Relaxed structures from a DFT study of interstitial C near the interface of SiO2 on 4H-SiC(11-20)

They can include metastable forms and reference structures, such as a clean host or a free molecule. Learned potentials proposed many of the starting structures, and made any amorphous part.

A periodic cell (C161H8O114Si212, charge -2), relaxed in HSE06:
495
Lattice="10.6618 10.0772 0 -10.6618 10.0772 0 0.455 0.5969 26.1351" pbc="T T T"
C -2.561 12.2 0.547
C 8.104 12.198 0.548
C -4.25 9.53 0.62
C 6.415 9.528 0.624
Si -7.862 10.235 0.632
Si 2.799 10.236 0.634
C -7.837 12.16 0.597
C 2.824 12.158 0.595
Si 4.571 5.197 0.742
C -6.114 7.081 0.668
C 4.547 7.084 0.67
C -0.614 7.228 0.742
Si -4.322 7.629 0.669
Si 6.339 7.628 0.679
Si -2.547 10.296 0.73
Si 8.117 10.293 0.735
Si 4.569 15.271 0.737
Si 1.023 2.639 0.775
C 0.932 4.535 0.795
C -4.329 4.6 0.838
Si -0.741 5.36 0.804
C -9.584 9.518 0.76
C 1.078 9.518 0.76
Si 1.018 12.713 0.763
Si -4.332 12.811 0.784
Si 6.33 12.808 0.786
C 0.931 14.612 0.789
C -4.328 14.682 0.841
Si -0.742 15.435 0.804
C -0.61 17.304 0.755
Si 1.171 7.675 0.9
Si 1.176 17.752 0.902
Si -1.644 12.808 2.147
Si 0.126 0.172 2.233
Si -1.642 2.732 2.151
C -3.392 7.112 2.227
C 7.272 7.112 2.234
Si -1.615 7.776 2.237
C -6.988 9.619 2.204
C 3.674 9.619 2.204
C -1.649 9.662 2.242
C 9.015 9.661 2.244
Si -5.212 10.227 2.171
Si 5.448 10.228 2.171
Si 0.124 10.251 2.229
Si -6.965 12.746 2.195
Si 3.694 12.746 2.191
Si -1.614 17.851 2.246
C 0.119 2.057 2.268
C -1.635 4.623 2.283
C 3.683 4.553 2.256
Si -3.413 5.228 2.322
Si 1.911 5.163 2.301
Si -6.942 7.715 2.256
Si 3.717 7.715 2.258
C -5.202 12.116 2.269
C 0.118 12.135 2.262
C 5.459 12.115 2.269
C 3.683 14.63 2.253
C -1.635 14.7 2.283
Si 1.91 15.239 2.296
Si -3.411 15.305 2.325
C 1.982 7.034 2.381
C 1.985 17.11 2.382
C -4.306 9.617 3.732
C 6.357 9.616 3.731
C -7.869 12.136 3.746
C 2.793 12.136 3.743
C -2.529 12.166 3.728
C 8.133 12.165 3.729
Si 1.012 2.679 3.8
C -4.313 4.572 3.822
C 1.016 4.56 3.827
Si -0.751 5.214 3.816
Si 4.578 5.199 3.793
C -6.048 7.099 3.78
C -0.745 7.115 3.786
C 4.613 7.099 3.78
Si -4.281 7.733 3.771
Si 1.036 7.72 3.83
Si 6.381 7.732 3.774
C -9.634 9.609 3.77
C 1.027 9.609 3.766
Si -7.861 10.244 3.755
Si 2.8 10.244 3.754
Si -2.535 10.273 3.768
Si 8.127 10.272 3.77
Si -4.311 12.759 3.791
Si 1.011 12.756 3.794
Si 6.35 12.759 3.79
C -4.313 14.649 3.825
C 1.017 14.638 3.823
Si -0.75 15.29 3.817
Si 4.577 15.276 3.79
C -0.744 17.192 3.791
Si 1.037 17.795 3.831
Si 0.134 0.165 5.314
C 0.128 2.055 5.328
Si -1.645 2.69 5.298
C -1.643 4.578 5.336
C 3.688 4.57 5.324
Si -3.418 5.206 5.342
Si 1.915 5.2 5.346
C -3.406 7.102 5.312
C 7.257 7.102 5.315
Si -6.96 7.721 5.313
Si -1.636 7.732 5.32
Si 3.702 7.721 5.313
C -6.973 9.61 5.295
C -1.648 9.623 5.303
C 3.69 9.61 5.293
C 9.015 9.622 5.305
Si -5.198 10.242 5.29
Si 0.134 10.243 5.309
Si 5.465 10.241 5.29
C -5.199 12.134 5.32
C 0.128 12.133 5.322
C 5.463 12.134 5.318
Si -6.977 12.757 5.298
Si -1.645 12.768 5.297
Si 3.684 12.758 5.294
C 3.688 14.648 5.321
C -1.642 14.655 5.336
Si -3.417 15.282 5.345
Si 1.914 15.277 5.343
Si -1.635 17.807 5.324
C 1.925 7.095 5.35
C 1.925 17.173 5.352
C -6.074 7.096 6.843
C 4.589 7.095 6.842
Si -4.3 7.723 6.846
Si 6.363 7.721 6.849
C -4.31 9.611 6.831
C 1.023 9.61 6.844
C 6.354 9.61 6.831
Si -7.863 10.239 6.84
Si -2.534 10.246 6.843
Si 2.8 10.239 6.837
Si 8.129 10.244 6.846
C -7.866 12.134 6.834
C -2.535 12.139 6.837
C 2.796 12.134 6.829
C 8.127 12.138 6.838
Si 1.019 2.68 6.866
C -4.307 4.571 6.867
C 1.024 4.569 6.874
Si -0.749 5.205 6.866
Si 4.582 5.2 6.86
C -0.744 7.101 6.852
Si 1.032 7.722 6.871
C -9.64 9.611 6.851
Si -4.312 12.759 6.859
Si 1.018 12.759 6.859
Si 6.35 12.759 6.858
C -4.306 14.648 6.871
C 1.025 14.647 6.87
Si -0.749 15.281 6.869
Si 4.58 15.278 6.858
C -0.744 17.178 6.856
Si 1.031 17.799 6.874
C 0.128 2.057 8.404
Si -1.647 2.682 8.386
C -1.639 4.571 8.39
C 3.693 4.566 8.391
Si -3.414 5.202 8.399
Si 1.919 5.198 8.407
C -3.408 7.097 8.378
C 1.924 7.093 8.396
C 7.255 7.096 8.38
Si -6.965 7.717 8.379
Si -1.634 7.724 8.388
Si 3.7 7.716 8.378
C -6.976 9.606 8.375
C -1.646 9.612 8.375
C 3.688 9.604 8.371
C 9.016 9.61 8.379
Si -5.201 10.239 8.378
Si 0.131 10.242 8.384
Si 5.463 10.237 8.378
C -5.202 12.133 8.392
C 0.128 12.135 8.391
C 5.461 12.132 8.389
Si -6.978 12.754 8.378
Si -1.647 12.762 8.387
Si 3.683 12.755 8.373
C -1.637 14.649 8.393
C 3.692 14.644 8.387
Si -3.411 15.277 8.403
Si 1.916 15.277 8.407
C 1.922 17.174 8.399
Si -1.633 17.797 8.395
Si 0.13 20.318 8.393
C -4.301 4.567 9.93
C 1.03 4.565 9.94
Si -0.744 5.2 9.922
Si 4.591 5.193 9.93
C -6.068 7.089 9.898
C -0.736 7.094 9.914
C 4.597 7.086 9.896
Si -4.295 7.72 9.915
Si 1.036 7.719 9.93
Si 6.372 7.715 9.919
C -9.648 9.612 9.928
C -4.315 9.609 9.911
C 1.017 9.608 9.914
C 6.35 9.606 9.912
Si -7.871 10.232 9.918
Si -2.538 10.242 9.915
Si 2.794 10.232 9.912
Si 8.126 10.235 9.92
C -7.873 12.125 9.9
C -2.54 12.135 9.919
C 2.79 12.125 9.891
C 8.122 12.131 9.918
Si -4.314 12.756 9.94
Si 1.014 12.758 9.938
Si 6.347 12.754 9.935
C -4.297 14.644 9.936
C 1.032 14.645 9.935
Si -0.743 15.274 9.936
Si 4.583 15.272 9.928
C -0.737 17.171 9.922
Si 1.033 17.795 9.938
Si 1.015 2.678 9.952
C -1.629 4.567 11.448
C -3.38 7.094 11.437
C 7.284 7.091 11.44
Si -6.959 7.701 11.432
Si 3.711 7.699 11.428
C -1.654 9.612 11.44
C 3.684 9.589 11.443
Si -5.22 10.243 11.45
Si -6.989 12.745 11.434
Si 3.674 12.747 11.424
C 0.111 2.068 11.507
Si -1.659 2.678 11.46
C 3.699 4.55 11.458
Si -3.407 5.198 11.463
Si 1.935 5.196 11.475
C 1.936 7.086 11.451
Si -1.61 7.728 11.455
C -6.984 9.592 11.45
C 9.008 9.607 11.45
Si 0.123 10.247 11.453
Si 5.446 10.239 11.451
C -5.214 12.133 11.476
C 0.115 12.142 11.476
C 5.451 12.132 11.469
Si -1.655 12.762 11.467
C -1.62 14.646 11.462
C 3.695 14.629 11.454
Si -3.395 15.269 11.477
Si 1.922 15.275 11.482
C 1.93 17.171 11.459
Si -1.605 17.792 11.473
Si 0.12 20.32 11.475
C -6.013 7.023 12.896
C 4.652 7.024 12.895
C -7.929 12.098 12.905
C 2.747 12.097 12.887
C 1.082 4.61 13.042
Si 4.605 5.145 13.007
Si -0.71 5.22 12.961
C -0.704 7.099 12.989
Si -4.281 7.731 12.95
Si 1.08 7.727 13.003
Si 6.392 7.72 12.958
C -4.36 9.62 12.973
C 1.008 9.592 12.967
C 6.306 9.616 12.979
Si -7.9 10.216 12.989
Si -2.579 10.227 12.978
Si 2.766 10.22 12.976
Si 8.086 10.208 12.988
C -2.565 12.118 12.992
C 8.085 12.11 12.985
Si -4.315 12.755 13.037
Si 1.025 12.787 13.018
Si 6.331 12.752 13.03
C -4.282 14.635 13.02
C 6.375 14.636 13.01
C 1.078 14.681 13.036
Si 4.586 15.222 13.007
Si -0.723 15.283 13.028
C -0.706 17.172 13.008
Si 1.07 17.798 13.02
C 0.997 19.682 13.004
Si 1.018 2.712 13.06
Si -1.685 2.721 14.43
Si -6.809 7.664 14.4
Si 3.86 7.673 14.395
C -1.675 9.54 14.437
Si 0.032 10.208 14.448
Si -7.089 12.664 14.425
Si 3.568 12.658 14.42
C -1.627 4.601 14.464
Si -3.38 5.294 14.487
C 7.266 7.144 14.496
C -3.399 7.153 14.492
C 2.077 7.197 14.532
Si -1.64 7.695 14.512
C -6.953 9.508 14.481
C 3.712 9.515 14.477
C 8.988 9.537 14.462
Si 10.693 10.202 14.506
C 0.106 12.084 14.493
Si -1.647 12.804 14.463
C -1.626 14.678 14.529
Si -3.351 15.352 14.509
C 2.072 17.262 14.536
C 0.057 2.027 14.586
C 3.722 4.485 14.581
Si 1.997 5.318 14.592
Si -5.223 10.216 14.562
Si 5.445 10.208 14.57
C -5.305 12.111 14.55
C 5.361 12.107 14.553
C 3.713 14.56 14.58
Si 1.942 15.371 14.619
Si -1.624 17.742 14.555
H -2.134 9.945 15.347
H 8.497 9.917 15.365
H -7.784 12.145 15.62
H 2.899 12.123 15.616
O -5.891 7.263 15.726
O 4.759 7.261 15.726
O -4.233 4.996 15.843
O 0.959 5.048 15.813
O -0.96 6.913 15.83
O 6.199 9.45 15.818
O -7.606 9.454 15.79
O -4.463 9.47 15.808
O 0.56 9.46 15.795
O 3.064 9.467 15.788
O 0.502 12.4 15.847
O -5.186 12.756 15.847
O 5.478 12.759 15.846
O 0.915 15.101 15.815
Si -0.645 5.309 15.897
O -2.06 12.262 15.938
O -4.249 15.089 15.852
O -0.957 17.011 15.873
O 0.57 19.545 15.856
O 0.328 2.426 15.974
Si -4.36 7.832 15.967
Si 6.302 7.801 15.962
Si 1.776 8.416 15.959
O 8.451 12.413 15.951
Si -5.671 14.343 15.987
Si 4.982 14.346 15.971
Si 1.772 18.463 15.961
Si -0.694 15.358 16.176
Si -0.982 2.806 16.927
Si -0.751 12.721 16.92
O -1.061 4.423 17.199
O 4.338 4.582 17.411
O -3.708 7.545 17.422
O 6.943 7.472 17.416
O 1.621 7.682 17.377
O 4.364 14.684 17.406
O 1.648 17.686 17.357
C -0.862 14.37 17.625
O -0.839 11.762 18.209
O -0.992 2.082 18.334
O -1.784 14.036 18.645
Si 7.15 8.087 18.911
Si -3.5 8.214 18.906
Si 1.611 7.958 18.976
O 8.564 8.889 18.979
O -2.12 9.031 18.986
Si -6.165 14.426 18.995
Si 4.527 14.415 18.979
Si 1.69 17.87 18.958
O 5.815 8.975 19.124
O -4.861 9.065 19.14
O -7.412 8.11 19.218
O 3.183 8.208 19.279
O 0.537 9.101 19.314
O -6.676 12.954 19.338
O 3.888 13.011 19.342
O 0.575 18.988 19.339
O 6.093 14.398 19.355
O -4.639 14.558 19.442
O -6.957 10.49 19.649
O 3.906 10.565 19.626
Si -1.411 12.556 19.581
O 3.584 5.409 19.775
O 3.778 15.531 19.843
Si -1.365 2.127 19.901
O 1.288 6.639 19.882
Si -6.296 9.061 19.861
Si 4.393 9.079 19.866
O 1.397 16.582 19.896
Si -0.902 9.55 19.975
Si -0.868 19.292 19.996
O -3.448 7.126 20.097
O 7.751 12.559 20.143
O 7.217 7.089 20.164
O -2.981 12.546 20.154
O 1.706 2.059 20.264
Si -7.366 11.875 20.278
Si 3.3 11.867 20.281
O 1.708 11.965 20.305
O 9.66 10.752 20.448
O -1.081 11.046 20.428
Si -3.803 13.812 20.623
Si 6.869 13.808 20.641
O -0.522 3.222 20.727
O -0.448 13.405 20.651
Si 2.375 5.811 20.756
Si 2.487 15.773 20.788
Si 0.969 3.052 21.298
O -2.923 4.911 21.294
Si 0.957 13.044 21.253
O 1.864 14.408 21.345
O 1.667 4.5 21.376
O -6.119 8.672 21.421
O -0.952 8.686 21.366
O 4.578 8.698 21.427
O -2.956 14.951 21.395
O -0.959 18.517 21.404
Si -3.441 6.416 21.541
Si -3.497 16.434 21.6
O -4.892 13.374 21.747
O -6.968 11.897 21.84
O 3.736 11.902 21.837
O 5.838 13.357 21.779
O 3.002 6.655 21.996
O 3.057 16.646 22.044
O -4.942 6.442 22.166
O 5.639 6.408 22.162
Si -6.243 7.38 22.381
Si 4.389 7.404 22.373
O -2.452 7.057 22.642
Si -5.663 12.338 22.666
Si 5.018 12.324 22.684
O 1.008 2.378 22.782
Si -1.653 8.457 22.772
O 0.983 12.423 22.777
O -2.575 17.106 22.753
Si -1.687 18.444 22.83
O 5.918 11.043 23.019
O -4.778 11.051 23.019
O -2.726 9.573 23.211
O 7.993 9.598 23.168
O -6.261 7.893 23.916
O 4.38 7.901 23.913
O -0.521 8.337 23.947
Si -3.494 10.772 23.946
Si 7.2 10.76 23.951
O -2.583 12.111 23.978
O 8.101 12.11 23.972
O -0.539 18.368 23.981
O -0.62 3.799 24.091
O -6.127 13.012 24.055
O 4.559 13.011 24.063
O -0.621 13.878 24.1
Si 0.862 3.168 24.176
Si 0.855 13.224 24.154
O 2.224 4.052 24.375
O 2.224 14.106 24.364
O -3.067 4.564 24.467
O -3.073 14.642 24.477
Si -2.01 3.316 24.782
Si -2.015 13.391 24.771
Si 3.641 3.682 25.14
Si 3.636 13.754 25.134
Si -6.703 8.348 25.384
Si 3.955 8.351 25.387
Si -0.356 8.992 25.4
O -4.193 10.506 25.419
O 6.487 10.488 25.411
Si -0.361 19.057 25.421
Si -2.896 5.795 25.532
O -3.221 7.41 25.482
O 7.441 7.418 25.491
O -6.796 9.984 25.5
O 3.872 9.987 25.503
Si -2.897 15.876 25.533
O 0.773 2.46 25.637
O 4.314 5.106 25.564
O 0.977 9.954 25.551
O -1.502 10.122 25.559
O 9.152 10.114 25.557
O 0.772 12.531 25.63
O 4.312 15.178 25.56
O 0.966 20.031 25.554
O -1.29 5.651 25.713
O 2.471 7.744 25.724
O -1.291 15.744 25.711
O 2.471 17.823 25.721
H -4.654 12.981 25.755
H 6.018 12.969 25.754
H 1.911 5.533 26.061
H 1.907 15.609 26.052
